Relaxed point defects in SbInSn2Cd4Li8Te16 (P-4m2)

Each is one defect in a periodic cell, named by the atoms that it adds and removes. Nearby atoms may have rearranged, and its site needn't be the most stable one. Unless it was free, the lattice is the bulk crystal's, which may come from another functional.

One interstitial Ag atom (AgCd8In2Li16Sb2Sn4Te32, net moment 0.8 μB), relaxed in r2SCAN+rVV10 with the lattice free:
65
Lattice="-9.0557 -9.0558 0 -9.0005 9.0004 0.004 0.0858 27.0814 -12.7902" pbc="T T T"
Cd -8.901 22.481 -12.638
Cd -8.955 31.55 -12.615
Te -11.198 18.021 -11.16
Te -6.752 18.033 -11.133
Te -11.304 22.465 -11.105
Te -6.629 22.554 -11.065
Te -2.265 22.552 -11.077
Te -11.225 27.082 -11.097
Te -6.602 27.091 -11.089
Te -15.706 22.526 -11.041
Li -11.195 15.722 -9.609
Li -6.756 15.751 -9.571
Li -15.73 20.299 -9.563
Li -6.746 20.334 -9.594
Li -11.21 24.736 -9.582
Li -6.694 24.793 -9.598
Li -11.165 20.257 -9.534
Li -2.198 20.379 -9.534
Te -8.987 11.294 -8.073
Te -13.467 15.82 -8.092
Te -4.478 15.834 -8.081
Te -13.453 20.217 -8.068
Te -4.48 20.234 -8.08
Te -8.952 24.747 -8.09
Te -8.986 15.73 -8.044
Te -8.946 20.314 -8.026
Cd -9.007 8.986 -6.435
Cd -13.491 13.505 -6.415
Sn -8.984 13.503 -6.404
Cd -4.459 13.528 -6.386
Sn -13.467 18.008 -6.395
Cd -8.978 18.012 -6.366
Sn -4.461 18.035 -6.396
Sn -8.956 22.553 -6.402
Te -11.289 8.977 -4.757
Te -6.706 9.018 -4.774
Te -11.199 4.497 -4.709
Te -6.802 4.51 -4.733
Te -15.725 8.977 -4.728
Te -2.273 9.011 -4.711
Te -11.185 13.486 -4.72
Te -6.786 13.484 -4.721
Li -15.696 6.71 -3.267
Li -6.763 6.798 -3.267
Li -11.282 2.214 -3.203
Li -6.721 2.233 -3.238
Li -11.297 6.768 -3.192
Li -2.283 6.753 -3.218
Li -11.268 11.208 -3.23
Li -6.685 11.218 -3.207
Te -4.493 2.257 -1.76
Te -8.993 -2.317 -1.704
Te -13.521 2.279 -1.736
Te -8.984 2.306 -1.712
Te -13.523 6.643 -1.723
Te -4.555 6.66 -1.696
Te -8.986 11.212 -1.668
Te -8.998 6.766 -1.64
Cd -13.594 0.007 -0.163
Cd -4.525 -0.047 -0.186
Ag -11.315 -2.321 -0.005
Sb -8.943 0.051 -0.005
In -4.616 4.377 -0.005
In -13.534 4.46 -0.003
Sb -9 8.994 -0.003
